Relaxed crystal structures

La7GaNb24O72 (P1), relaxed in PBEsol:
{"group": "P1", "cell": {"a": 10.993, "b": 11.116, "c": 14.634, "alpha": 78.71, "beta": 112.21, "gamma": 119.54}, "sites": [["Ga", "1a", 0.2444, 0.6412, 0.2633], ["La", "1a", 0.2532, 0.3363, 0.6718], ["La", "1a", 0.498, 0.1708, 0.8357], ["La", "1a", 0.5002, 0.8371, 0.1664], ["La", "1a", 0.7575, 0.671, 0.3374], ["La", "1a", 0.7558, 0.3339, 0.6701], ["La", "1a", -0.0012, 0.1699, 0.8321], ["La", "1a", 0.004, 0.8305, 0.1758], ["Nb", "1a", 0.3933, 0.8413, 0.9161], ["Nb", "1a", 0.1265, 0.156, 0.0863], ["Nb", "1a", 0.1337, 0.518, 0.7555], ["Nb", "1a", 0.3712, 0.4815, 0.2425], ["Nb", "1a", 0.1121, 0.6639, 0.0582], ["Nb", "1a", 0.3825, 0.3403, 0.9279], ["Nb", "1a", 0.6298, 0.3346, 0.4184], ["Nb", "1a", 0.368, 0.6657, 0.582], ["Nb", "1a", 0.3872, 0.0135, 0.2631], ["Nb", "1a", 0.6118, 0.9888, 0.7359], ["Nb", "1a", 0.3663, 0.1701, 0.5725], ["Nb", "1a", 0.6223, 0.8356, 0.4268], ["Nb", "1a", 0.8743, 0.8383, 0.9091], ["Nb", "1a", 0.6292, 0.1718, 0.0924], ["Nb", "1a", 0.6333, 0.5151, 0.754], ["Nb", "1a", 0.8741, 0.4903, 0.2553], ["Nb", "1a", 0.633, 0.6677, 0.0755], ["Nb", "1a", 0.8756, 0.3255, 0.9248], ["Nb", "1a", 0.1312, 0.3463, 0.4126], ["Nb", "1a", 0.8738, 0.6726, 0.587], ["Nb", "1a", 0.8856, 0.015, 0.2584], ["Nb", "1a", 0.1247, 0.9909, 0.7467], ["Nb", "1a", 0.8768, 0.1648, 0.5742], ["Nb", "1a", 0.1356, 0.8367, 0.4288], ["O", "1a", -0.0218, -0.001, -0.0036], ["O", "1a", -0.029, 0.5017, -0.0109], ["O", "1a", 0.2668, 0.6716, 0.8325], ["O", "1a", 0.2651, 0.3226, 0.1687], ["O", "1a", 0.2728, 0.8138, 0.1856], ["O", "1a", 0.267, 0.1732, 0.8208], ["O", "1a", 0.223, 0.2282, 0.9831], ["O", "1a", 0.2334, 0.7603, -0.0145], ["O", "1a", 0.4928, 0.7524, 0.0194], ["O", "1a", 1.0031, 0.2519, 1.0014], ["O", "1a", 0.2226, 0.4507, 0.3118], ["O", "1a", 0.2319, 0.5542, 0.66], ["O", "1a", 0.9866, 0.5747, 0.6694], ["O", "1a", 0.5025, 0.4409, 0.3493], ["O", "1a", 0.2293, 0.3899, 0.8201], ["O", "1a", 0.2525, 0.5874, 0.1457], ["O", "1a", 0.5252, 0.6053, 0.1894], ["O", "1a", 0.9999, 0.4123, 0.833], ["O", "1a", 0.2645, 0.4866, 0.5084], ["O", "1a", 0.2666, -0.0102, 0.5089], ["O", "1a", 0.4739, 0.1783, 0.3271], ["O", "1a", 0.471, 0.8258, 0.666], ["O", "1a", 0.4663, 0.3199, 0.6701], ["O", "1a", 0.4495, 0.6865, 0.3177], ["O", "1a", 0.5049, 0.7514, 0.5089], ["O", "1a", 0.5272, 0.2554, 0.5187], ["O", "1a", 0.7527, 0.2495, 0.4868], ["O", "1a", 0.2303, 0.7229, 0.4867], ["O", "1a", 0.5264, 0.9402, 0.8454], ["O", "1a", 0.4977, 0.0735, 0.1681], ["O", "1a", 0.2268, 0.049, 0.1537], ["O", "1a", 0.7615, 0.927, 0.8184], ["O", "1a", 0.5185, 0.9421, 0.3427], ["O", "1a", 0.5107, 0.1054, 0.6871], ["O", "1a", 0.7275, 0.0883, 0.6517], ["O", "1a", 0.2281, 0.9052, 0.3229], ["O", "1a", 0.4849, -0.0043, -0.0004], ["O", "1a", 0.4774, 0.4927, 0.0072], ["O", "1a", 0.7728, 0.667, 0.8353], ["O", "1a", 0.7634, 0.3325, 0.1665], ["O", "1a", 0.7666, 0.8187, 0.1716], ["O", "1a", 0.7744, 0.1756, 0.824], ["O", "1a", 0.7244, 0.2302, 0.9851], ["O", "1a", 0.7295, 0.7516, -0.0155], ["O", "1a", -0.0041, 0.7602, 0.0243], ["O", "1a", 0.4967, 0.2447, 0.9969], ["O", "1a", 0.7245, 0.4326, 0.3163], ["O", "1a", 0.7289, 0.5537, 0.6566], ["O", "1a", 0.4898, 0.5746, 0.6751], ["O", "1a", -0.0124, 0.4163, 0.354], ["O", "1a", 0.7216, 0.3836, 0.8148], ["O", "1a", 0.7647, 0.5895, 0.15], ["O", "1a", 0.0407, 0.5946, 0.196], ["O", "1a", 0.4995, 0.411, 0.8359], ["O", "1a", 0.7587, 0.4955, 0.4979], ["O", "1a", 0.7684, -0.007, 0.5039], ["O", "1a", -0.0123, 0.1709, 0.3328], ["O", "1a", 0.9734, 0.8293, 0.6654], ["O", "1a", 0.9719, 0.3193, 0.6712], ["O", "1a", -0.0299, 0.6734, 0.3215], ["O", "1a", 0.9894, 0.7457, 0.4972], ["O", "1a", 0.0299, 0.2535, 0.5181], ["O", "1a", 0.254, 0.2498, 0.4792], ["O", "1a", 0.7288, 0.7251, 0.4806], ["O", "1a", 0.0211, 0.9361, 0.8453], ["O", "1a", 1.003, 0.0696, 0.1721], ["O", "1a", 0.7292, 0.057, 0.16], ["O", "1a", 0.266, 0.9296, 0.8178], ["O", "1a", 0.9902, 0.909, 0.3372], ["O", "1a", 0.004, 0.1007, 0.6853], ["O", "1a", 0.2243, 0.0893, 0.6494], ["O", "1a", 0.7205, 0.883, 0.3166]]}

La7PdNb24O72 (P1), relaxed in r2SCAN:
{"group": "P1", "cell": {"a": 11.08, "b": 11.171, "c": 14.687, "alpha": 79.15, "beta": 111.84, "gamma": 120.05}, "sites": [["Pd", "1a", 0.251, 0.7262, 0.2743], ["La", "1a", 0.2568, 0.3337, 0.6672], ["La", "1a", 0.496, 0.1705, 0.8272], ["La", "1a", 0.5018, 0.8395, 0.1624], ["La", "1a", 0.7491, 0.6704, 0.3324], ["La", "1a", 0.7537, 0.3319, 0.6685], ["La", "1a", -0.0029, 0.1687, 0.8295], ["La", "1a", -0.0028, 0.8397, 0.1635], ["Nb", "1a", 0.3813, 0.8439, 0.9133], ["Nb", "1a", 0.1309, 0.1843, 0.0877], ["Nb", "1a", 0.144, 0.5157, 0.7557], ["Nb", "1a", 0.3713, 0.4938, 0.2592], ["Nb", "1a", 0.1144, 0.6621, 0.0642], ["Nb", "1a", 0.3845, 0.3298, 0.9296], ["Nb", "1a", 0.6192, 0.3337, 0.418], ["Nb", "1a", 0.3667, 0.6651, 0.5766], ["Nb", "1a", 0.3911, 0.0282, 0.2481], ["Nb", "1a", 0.6116, 0.9839, 0.7379], ["Nb", "1a", 0.3586, 0.1584, 0.5728], ["Nb", "1a", 0.6288, 0.8289, 0.4295], ["Nb", "1a", 0.8677, 0.8382, 0.9164], ["Nb", "1a", 0.6492, 0.1787, 0.088], ["Nb", "1a", 0.6315, 0.5193, 0.7539], ["Nb", "1a", 0.8675, 0.4932, 0.2519], ["Nb", "1a", 0.6153, 0.6631, 0.0762], ["Nb", "1a", 0.8799, 0.3373, 0.9179], ["Nb", "1a", 0.1225, 0.3453, 0.4125], ["Nb", "1a", 0.8789, 0.6646, 0.5906], ["Nb", "1a", 0.8895, 0.0165, 0.2592], ["Nb", "1a", 0.1136, 0.9869, 0.7483], ["Nb", "1a", 0.8685, 0.1655, 0.5714], ["Nb", "1a", 0.1291, 0.8314, 0.4249], ["O", "1a", -0.0015, -0.0151, 0.011], ["O", "1a", -0.0114, 0.4797, 0.0152], ["O", "1a", 0.2725, 0.6744, 0.8279], ["O", "1a", 0.2559, 0.3528, 0.1526], ["O", "1a", 0.2678, 0.8525, 0.1473], ["O", "1a", 0.272, 0.1776, 0.8203], ["O", "1a", 0.2276, 0.2276, 0.984], ["O", "1a", 0.2575, 0.7253, 0.0034], ["O", "1a", 0.5173, 0.7645, 0.0075], ["O", "1a", 0.9931, 0.2343, 0.9897], ["O", "1a", 0.2504, 0.3921, 0.3347], ["O", "1a", 0.2328, 0.5507, 0.6563], ["O", "1a", 0.9894, 0.5685, 0.6652], ["O", "1a", 0.5156, 0.4226, 0.3227], ["O", "1a", 0.2353, 0.3941, 0.8211], ["O", "1a", 0.2708, 0.6112, 0.1913], ["O", "1a", 0.5193, 0.6144, 0.1768], ["O", "1a", 1.0102, 0.4241, 0.8389], ["O", "1a", 0.2732, 0.4921, 0.5059], ["O", "1a", 0.2746, 0.0019, 0.4906], ["O", "1a", 0.4981, 0.1538, 0.3495], ["O", "1a", 0.4752, 0.8184, 0.6717], ["O", "1a", 0.4811, 0.3166, 0.6774], ["O", "1a", 0.5114, 0.6527, 0.3442], ["O", "1a", 0.519, 0.7569, 0.5141], ["O", "1a", 0.5216, 0.2738, 0.5137], ["O", "1a", 0.7521, 0.2551, 0.5128], ["O", "1a", 0.2434, 0.7323, 0.487], ["O", "1a", 0.5145, 0.9487, 0.8398], ["O", "1a", 0.5265, 0.089, 0.1803], ["O", "1a", 0.2536, 0.086, 0.1703], ["O", "1a", 0.7567, 0.9269, 0.839], ["O", "1a", 0.4704, 0.8742, 0.3214], ["O", "1a", 0.5246, 0.1038, 0.6749], ["O", "1a", 0.7493, 0.0631, 0.6657], ["O", "1a", 0.2288, 0.8787, 0.3115], ["O", "1a", 0.4858, -0.014, 0.0102], ["O", "1a", 0.4853, 0.4915, 0.0042], ["O", "1a", 0.7697, 0.6771, 0.8269], ["O", "1a", 0.7822, 0.341, 0.159], ["O", "1a", 0.7748, 0.8213, 0.1728], ["O", "1a", 0.775, 0.182, 0.8174], ["O", "1a", 0.7237, 0.2225, 0.98], ["O", "1a", 0.759, 0.7369, 0.005], ["O", "1a", 0.0026, 0.7472, -0.0009], ["O", "1a", 0.5012, 0.2408, 0.9978], ["O", "1a", 0.7518, 0.4032, 0.3314], ["O", "1a", 0.7355, 0.5537, 0.6563], ["O", "1a", 0.4917, 0.5722, 0.6735], ["O", "1a", 0.0264, 0.4412, 0.3366], ["O", "1a", 0.7404, 0.3966, 0.8238], ["O", "1a", 0.7509, 0.5761, 0.1683], ["O", "1a", 0.0383, 0.6277, 0.1845], ["O", "1a", 0.5087, 0.4141, 0.8378], ["O", "1a", 0.7591, 0.5102, 0.4871], ["O", "1a", 0.756, 0.0105, 0.4836], ["O", "1a", -0.016, 0.165, 0.3406], ["O", "1a", 0.9862, 0.8232, 0.6727], ["O", "1a", 0.9754, 0.3123, 0.6812], ["O", "1a", -0.0271, 0.6704, 0.3285], ["O", "1a", 1.0085, 0.7569, 0.5022], ["O", "1a", 0.0212, 0.2725, 0.5146], ["O", "1a", 0.2391, 0.2368, 0.5083], ["O", "1a", 0.7615, 0.7534, 0.4907], ["O", "1a", 0.0106, 0.9473, 0.8373], ["O", "1a", 1.0113, 0.0837, 0.1717], ["O", "1a", 0.7415, 0.0633, 0.1584], ["O", "1a", 0.2564, 0.9229, 0.8376], ["O", "1a", 1.0042, 0.9165, 0.3317], ["O", "1a", 0.0224, 0.1039, 0.6722], ["O", "1a", 0.2566, 0.069, 0.6689], ["O", "1a", 0.7294, 0.8911, 0.3149]]}

La7TiNb24O72 (P1), relaxed in r2SCAN:
{"group": "P1", "cell": {"a": 10.994, "b": 11.174, "c": 14.705, "alpha": 78.92, "beta": 112.18, "gamma": 119.46}, "sites": [["Ti", "1a", 0.2761, 0.7376, 0.2819], ["La", "1a", 0.25, 0.3322, 0.6681], ["La", "1a", 0.4962, 0.1684, 0.8326], ["La", "1a", 0.516, 0.8428, 0.1622], ["La", "1a", 0.7552, 0.6734, 0.336], ["La", "1a", 0.7538, 0.3324, 0.6693], ["La", "1a", -0.0045, 0.1664, 0.8283], ["La", "1a", -0.0033, 0.8352, 0.1702], ["Nb", "1a", 0.3868, 0.8436, 0.916], ["Nb", "1a", 0.1191, 0.16, 0.0814], ["Nb", "1a", 0.1411, 0.5213, 0.7556], ["Nb", "1a", 0.3528, 0.4837, 0.2327], ["Nb", "1a", 0.1118, 0.6572, 0.0627], ["Nb", "1a", 0.3812, 0.3366, 0.9282], ["Nb", "1a", 0.6141, 0.3485, 0.4194], ["Nb", "1a", 0.3708, 0.6647, 0.5809], ["Nb", "1a", 0.4004, 0.0399, 0.2542], ["Nb", "1a", 0.6119, 0.9835, 0.7385], ["Nb", "1a", 0.3591, 0.1562, 0.5755], ["Nb", "1a", 0.627, 0.8417, 0.4279], ["Nb", "1a", 0.8677, 0.8278, 0.9115], ["Nb", "1a", 0.6479, 0.1875, 0.0889], ["Nb", "1a", 0.6276, 0.5101, 0.7542], ["Nb", "1a", 0.8745, 0.4928, 0.2592], ["Nb", "1a", 0.6252, 0.6625, 0.0769], ["Nb", "1a", 0.8802, 0.3341, 0.9195], ["Nb", "1a", 0.1361, 0.3465, 0.4119], ["Nb", "1a", 0.8735, 0.67, 0.5907], ["Nb", "1a", 0.8917, 0.0207, 0.2604], ["Nb", "1a", 0.1153, 0.9881, 0.7495], ["Nb", "1a", 0.8703, 0.1755, 0.5693], ["Nb", "1a", 0.1317, 0.831, 0.4288], ["O", "1a", -0.0182, -0.0049, 0.0052], ["O", "1a", -0.0373, 0.4946, -0.0018], ["O", "1a", 0.2739, 0.6749, 0.8291], ["O", "1a", 0.2758, 0.3285, 0.1633], ["O", "1a", 0.2919, 0.83, 0.1681], ["O", "1a", 0.2716, 0.177, 0.8202], ["O", "1a", 0.2244, 0.2227, 0.983], ["O", "1a", 0.2279, 0.7427, -0.0152], ["O", "1a", 0.4948, 0.7509, 0.0145], ["O", "1a", 1.0067, 0.2545, 1.0004], ["O", "1a", 0.2306, 0.4061, 0.3178], ["O", "1a", 0.2305, 0.5518, 0.6571], ["O", "1a", 0.991, 0.5785, 0.669], ["O", "1a", 0.515, 0.4545, 0.3454], ["O", "1a", 0.2318, 0.392, 0.8217], ["O", "1a", 0.2467, 0.5752, 0.144], ["O", "1a", 0.5281, 0.613, 0.1897], ["O", "1a", 1.0053, 0.4213, 0.836], ["O", "1a", 0.2708, 0.4915, 0.5045], ["O", "1a", 0.2767, -0.0005, 0.4948], ["O", "1a", 0.478, 0.1829, 0.3348], ["O", "1a", 0.4705, 0.8235, 0.6681], ["O", "1a", 0.4718, 0.3197, 0.6773], ["O", "1a", 0.4266, 0.6842, 0.316], ["O", "1a", 0.5084, 0.7591, 0.5095], ["O", "1a", 0.5252, 0.2741, 0.5193], ["O", "1a", 0.7464, 0.2541, 0.4981], ["O", "1a", 0.2324, 0.7233, 0.4852], ["O", "1a", 0.5208, 0.9457, 0.8436], ["O", "1a", 0.5183, 0.1005, 0.1751], ["O", "1a", 0.2289, 0.0521, 0.1629], ["O", "1a", 0.7588, 0.9231, 0.8275], ["O", "1a", 0.494, 0.9247, 0.3354], ["O", "1a", 0.5185, 0.1076, 0.6819], ["O", "1a", 0.7383, 0.0788, 0.6608], ["O", "1a", 0.2327, 0.8718, 0.3139], ["O", "1a", 0.4859, -0.011, 0.0073], ["O", "1a", 0.4789, 0.4882, 0.0107], ["O", "1a", 0.7754, 0.6688, 0.8336], ["O", "1a", 0.7824, 0.3485, 0.1594], ["O", "1a", 0.7642, 0.8244, 0.1693], ["O", "1a", 0.777, 0.1785, 0.8241], ["O", "1a", 0.7267, 0.2246, 0.9836], ["O", "1a", 0.7354, 0.7465, -0.0095], ["O", "1a", 0.0006, 0.7604, 0.0228], ["O", "1a", 0.5013, 0.2444, 0.9964], ["O", "1a", 0.7331, 0.4236, 0.3196], ["O", "1a", 0.7303, 0.5545, 0.6559], ["O", "1a", 0.4932, 0.5772, 0.6733], ["O", "1a", 0.0041, 0.426, 0.347], ["O", "1a", 0.7284, 0.3881, 0.8178], ["O", "1a", 0.7674, 0.5934, 0.1566], ["O", "1a", 0.0731, 0.6287, 0.2039], ["O", "1a", 0.506, 0.4189, 0.8393], ["O", "1a", 0.7689, 0.5079, 0.4947], ["O", "1a", 0.7646, 0.0022, 0.4964], ["O", "1a", -0.0163, 0.1629, 0.3439], ["O", "1a", 0.9739, 0.8299, 0.6674], ["O", "1a", 0.972, 0.3174, 0.676], ["O", "1a", -0.0286, 0.6721, 0.3263], ["O", "1a", 1.0017, 0.7596, 0.5006], ["O", "1a", 0.0249, 0.2659, 0.5178], ["O", "1a", 0.2465, 0.2428, 0.498], ["O", "1a", 0.7296, 0.7303, 0.4816], ["O", "1a", 0.0193, 0.9417, 0.8469], ["O", "1a", 1.008, 0.0847, 0.1749], ["O", "1a", 0.738, 0.0668, 0.1646], ["O", "1a", 0.2612, 0.9282, 0.827], ["O", "1a", 1.0005, 0.9125, 0.3312], ["O", "1a", 0.0151, 0.1047, 0.6815], ["O", "1a", 0.24, 0.0757, 0.6593], ["O", "1a", 0.7213, 0.8832, 0.3181]]}

La7YNb24O72 (P1), relaxed in r2SCAN:
{"group": "P1", "cell": {"a": 11.016, "b": 11.163, "c": 14.648, "alpha": 79, "beta": 111.89, "gamma": 119.72}, "sites": [["Y", "1a", 0.2484, 0.683, 0.3152], ["La", "1a", 0.255, 0.3356, 0.6661], ["La", "1a", 0.4971, 0.1695, 0.8294], ["La", "1a", 0.501, 0.8377, 0.164], ["La", "1a", 0.7546, 0.6706, 0.3302], ["La", "1a", 0.7525, 0.3344, 0.6655], ["La", "1a", -0.0038, 0.1698, 0.8294], ["La", "1a", -0.0018, 0.8374, 0.1644], ["Nb", "1a", 0.3756, 0.8402, 0.9131], ["Nb", "1a", 0.1316, 0.1748, 0.0883], ["Nb", "1a", 0.1365, 0.5186, 0.7542], ["Nb", "1a", 0.3636, 0.4925, 0.2472], ["Nb", "1a", 0.1174, 0.6645, 0.071], ["Nb", "1a", 0.3797, 0.3349, 0.9267], ["Nb", "1a", 0.6271, 0.3398, 0.4134], ["Nb", "1a", 0.3729, 0.6697, 0.5826], ["Nb", "1a", 0.3853, 0.0185, 0.2541], ["Nb", "1a", 0.6155, 0.9873, 0.7403], ["Nb", "1a", 0.3666, 0.1637, 0.5714], ["Nb", "1a", 0.6276, 0.8377, 0.4266], ["Nb", "1a", 0.874, 0.8409, 0.9134], ["Nb", "1a", 0.6351, 0.1734, 0.0871], ["Nb", "1a", 0.6347, 0.5181, 0.7567], ["Nb", "1a", 0.8679, 0.4906, 0.2464], ["Nb", "1a", 0.6196, 0.6654, 0.0733], ["Nb", "1a", 0.8802, 0.3362, 0.9231], ["Nb", "1a", 0.1335, 0.3454, 0.4124], ["Nb", "1a", 0.8717, 0.6698, 0.5867], ["Nb", "1a", 0.8873, 0.0188, 0.2586], ["Nb", "1a", 0.1187, 0.9902, 0.7439], ["Nb", "1a", 0.8714, 0.1683, 0.5708], ["Nb", "1a", 0.13, 0.8336, 0.4255], ["O", "1a", -0.0198, -0.0113, 0.0049], ["O", "1a", -0.0245, 0.4916, 0.0028], ["O", "1a", 0.2734, 0.6677, 0.8337], ["O", "1a", 0.2724, 0.3329, 0.1621], ["O", "1a", 0.2777, 0.8155, 0.1757], ["O", "1a", 0.2722, 0.1706, 0.8237], ["O", "1a", 0.2234, 0.2221, 0.9832], ["O", "1a", 0.262, 0.727, 0.0106], ["O", "1a", 0.5194, 0.7665, 0.0096], ["O", "1a", 1.0009, 0.2446, 0.9983], ["O", "1a", 0.2582, 0.3843, 0.3391], ["O", "1a", 0.231, 0.5521, 0.6562], ["O", "1a", 0.9932, 0.5756, 0.6731], ["O", "1a", 0.533, 0.4449, 0.334], ["O", "1a", 0.2317, 0.3876, 0.8199], ["O", "1a", 0.2262, 0.5584, 0.1774], ["O", "1a", 0.5131, 0.6138, 0.1797], ["O", "1a", 1.0052, 0.4143, 0.8376], ["O", "1a", 0.2745, 0.4888, 0.5061], ["O", "1a", 0.2741, -0.009, 0.5009], ["O", "1a", 0.4797, 0.1652, 0.3362], ["O", "1a", 0.4648, 0.8255, 0.664], ["O", "1a", 0.47, 0.3137, 0.6751], ["O", "1a", 0.4605, 0.6645, 0.3293], ["O", "1a", 0.5159, 0.7503, 0.5134], ["O", "1a", 0.5117, 0.269, 0.5099], ["O", "1a", 0.7315, 0.2314, 0.5099], ["O", "1a", 0.2423, 0.7224, 0.4723], ["O", "1a", 0.5025, 0.9447, 0.8363], ["O", "1a", 0.5134, 0.0771, 0.177], ["O", "1a", 0.2332, 0.0561, 0.1587], ["O", "1a", 0.7363, 0.9053, 0.8372], ["O", "1a", 0.4929, 0.9077, 0.3412], ["O", "1a", 0.5272, 0.11, 0.6764], ["O", "1a", 0.7515, 0.0596, 0.6707], ["O", "1a", 0.2244, 0.8811, 0.314], ["O", "1a", 0.4833, -0.0112, 0.006], ["O", "1a", 0.4763, 0.4898, 0.005], ["O", "1a", 0.7743, 0.6668, 0.8356], ["O", "1a", 0.7792, 0.3296, 0.166], ["O", "1a", 0.7727, 0.8139, 0.1753], ["O", "1a", 0.7726, 0.172, 0.8228], ["O", "1a", 0.7248, 0.2229, 0.9837], ["O", "1a", 0.7596, 0.7276, 0.009], ["O", "1a", 0.0206, 0.7688, 0.0096], ["O", "1a", 0.5025, 0.2446, 1.001], ["O", "1a", 0.7617, 0.4, 0.339], ["O", "1a", 0.7327, 0.5526, 0.6585], ["O", "1a", 0.4941, 0.5769, 0.6765], ["O", "1a", 0.0514, 0.461, 0.3343], ["O", "1a", 0.7305, 0.3866, 0.8197], ["O", "1a", 0.7354, 0.5601, 0.173], ["O", "1a", 0.0204, 0.6203, 0.1797], ["O", "1a", 0.5051, 0.4116, 0.8384], ["O", "1a", 0.7653, 0.4921, 0.5018], ["O", "1a", 0.7731, -0.0022, 0.4978], ["O", "1a", -0.0237, 0.1674, 0.3372], ["O", "1a", 0.9724, 0.8267, 0.666], ["O", "1a", 0.9703, 0.314, 0.6762], ["O", "1a", -0.0278, 0.6691, 0.3259], ["O", "1a", 1.0036, 0.7453, 0.5028], ["O", "1a", 0.0139, 0.2745, 0.5095], ["O", "1a", 0.2275, 0.2259, 0.5099], ["O", "1a", 0.7399, 0.727, 0.4823], ["O", "1a", 0.0012, 0.9451, 0.8353], ["O", "1a", 1.011, 0.0797, 0.1759], ["O", "1a", 0.7345, 0.0546, 0.16], ["O", "1a", 0.2382, 0.9061, 0.8395], ["O", "1a", 1.0014, 0.9137, 0.3381], ["O", "1a", 0.0274, 0.1107, 0.6751], ["O", "1a", 0.254, 0.0594, 0.6725], ["O", "1a", 0.7245, 0.883, 0.3178]]}

La7CrNb24O72 (P1), relaxed in r2SCAN:
{"group": "P1", "cell": {"a": 11.069, "b": 11.086, "c": 14.775, "alpha": 78.92, "beta": 112.77, "gamma": 119.47}, "sites": [["Cr", "1a", 0.2531, 0.7273, 0.2733], ["La", "1a", 0.2471, 0.3329, 0.6647], ["La", "1a", 0.5021, 0.1701, 0.8283], ["La", "1a", 0.5062, 0.8371, 0.1641], ["La", "1a", 0.7535, 0.6695, 0.3306], ["La", "1a", 0.7431, 0.3312, 0.6676], ["La", "1a", 0.0047, 0.1705, 0.8293], ["La", "1a", 0.0006, 0.8397, 0.1629], ["Nb", "1a", 0.3764, 0.8338, 0.9107], ["Nb", "1a", 0.128, 0.1773, 0.0844], ["Nb", "1a", 0.1402, 0.5142, 0.7519], ["Nb", "1a", 0.3728, 0.4894, 0.2518], ["Nb", "1a", 0.114, 0.6593, 0.0674], ["Nb", "1a", 0.3849, 0.338, 0.9257], ["Nb", "1a", 0.6316, 0.3359, 0.4176], ["Nb", "1a", 0.3779, 0.6659, 0.5758], ["Nb", "1a", 0.391, 0.0264, 0.2526], ["Nb", "1a", 0.6125, 0.9841, 0.7399], ["Nb", "1a", 0.3617, 0.1576, 0.5673], ["Nb", "1a", 0.63, 0.8294, 0.4237], ["Nb", "1a", 0.8755, 0.84, 0.913], ["Nb", "1a", 0.6344, 0.1702, 0.0831], ["Nb", "1a", 0.635, 0.5171, 0.7515], ["Nb", "1a", 0.8714, 0.4856, 0.2499], ["Nb", "1a", 0.6224, 0.6668, 0.0754], ["Nb", "1a", 0.8777, 0.3361, 0.9188], ["Nb", "1a", 0.131, 0.3453, 0.4118], ["Nb", "1a", 0.8856, 0.6709, 0.5873], ["Nb", "1a", 0.8933, 0.0186, 0.2575], ["Nb", "1a", 0.1196, 0.9891, 0.7474], ["Nb", "1a", 0.8675, 0.1567, 0.5713], ["Nb", "1a", 0.1289, 0.8183, 0.4244], ["O", "1a", 0.0098, -0.0153, 0.0135], ["O", "1a", 0.0078, 0.4782, 0.0183], ["O", "1a", 0.2311, 0.6767, 0.8278], ["O", "1a", 0.2213, 0.339, 0.1604], ["O", "1a", 0.2314, 0.8383, 0.1617], ["O", "1a", 0.2253, 0.179, 0.8195], ["O", "1a", 0.2401, 0.236, 1.0003], ["O", "1a", 0.2451, 0.7502, 0.0027], ["O", "1a", 0.481, 0.736, 0.0055], ["O", "1a", 0.9822, 0.2227, 0.9817], ["O", "1a", 0.2488, 0.4472, 0.3371], ["O", "1a", 0.2603, 0.5715, 0.6793], ["O", "1a", 0.9752, 0.5522, 0.6555], ["O", "1a", 0.4777, 0.3974, 0.3327], ["O", "1a", 0.2409, 0.4147, 0.8466], ["O", "1a", 0.2757, 0.6293, 0.1877], ["O", "1a", 0.4968, 0.5803, 0.1736], ["O", "1a", 0.9761, 0.3981, 0.8241], ["O", "1a", 0.2242, 0.4913, 0.5088], ["O", "1a", 0.2357, 0.0082, 0.4824], ["O", "1a", 0.51, 0.1516, 0.3542], ["O", "1a", 0.518, 0.8213, 0.6719], ["O", "1a", 0.5163, 0.3168, 0.6846], ["O", "1a", 0.5258, 0.6646, 0.3358], ["O", "1a", 0.4653, 0.734, 0.4813], ["O", "1a", 0.5147, 0.2545, 0.5145], ["O", "1a", 0.7675, 0.2758, 0.5174], ["O", "1a", 0.2492, 0.7543, 0.5225], ["O", "1a", 0.5066, 0.9249, 0.8399], ["O", "1a", 0.4977, 0.0844, 0.1703], ["O", "1a", 0.2401, 0.0806, 0.1849], ["O", "1a", 0.7746, 0.948, 0.8424], ["O", "1a", 0.4596, 0.8743, 0.3093], ["O", "1a", 0.4828, 0.0673, 0.6678], ["O", "1a", 0.7569, 0.1048, 0.6775], ["O", "1a", 0.2289, 0.8652, 0.3268], ["O", "1a", 0.5011, -0.0149, 0.0154], ["O", "1a", 0.5124, 0.4884, 0.0115], ["O", "1a", 0.7348, 0.6745, 0.8302], ["O", "1a", 0.746, 0.3481, 0.1531], ["O", "1a", 0.7221, 0.8222, 0.1728], ["O", "1a", 0.725, 0.1809, 0.8201], ["O", "1a", 0.735, 0.2295, 0.9943], ["O", "1a", 0.753, 0.7619, 0.008], ["O", "1a", -0.0256, 0.7261, 0.0095], ["O", "1a", 0.4848, 0.2268, 0.983], ["O", "1a", 0.7295, 0.4223, 0.3246], ["O", "1a", 0.7497, 0.5655, 0.6714], ["O", "1a", 0.4785, 0.5548, 0.6573], ["O", "1a", -0.0277, 0.3907, 0.337], ["O", "1a", 0.7465, 0.4189, 0.8463], ["O", "1a", 0.7755, 0.6146, 0.1801], ["O", "1a", 0.0365, 0.6101, 0.201], ["O", "1a", 0.4755, 0.3988, 0.8239], ["O", "1a", 0.7361, 0.5111, 0.4883], ["O", "1a", 0.7159, 0.0029, 0.4905], ["O", "1a", 0.0242, 0.1661, 0.3422], ["O", "1a", 1.0122, 0.819, 0.6806], ["O", "1a", 1.0191, 0.3186, 0.6814], ["O", "1a", -0.0137, 0.6503, 0.3528], ["O", "1a", 0.9806, 0.7588, 0.4939], ["O", "1a", 0.0045, 0.2359, 0.5101], ["O", "1a", 0.2638, 0.2711, 0.5152], ["O", "1a", 0.7473, 0.7554, 0.5136], ["O", "1a", 0.007, 0.9246, 0.8417], ["O", "1a", 0.9816, 0.0648, 0.1611], ["O", "1a", 0.7411, 0.079, 0.1788], ["O", "1a", 0.2768, 0.9503, 0.8425], ["O", "1a", 0.9777, 0.8888, 0.3157], ["O", "1a", -0.0205, 0.0657, 0.6698], ["O", "1a", 0.2523, 0.0993, 0.6725], ["O", "1a", 0.7466, 0.9079, 0.3371]]}
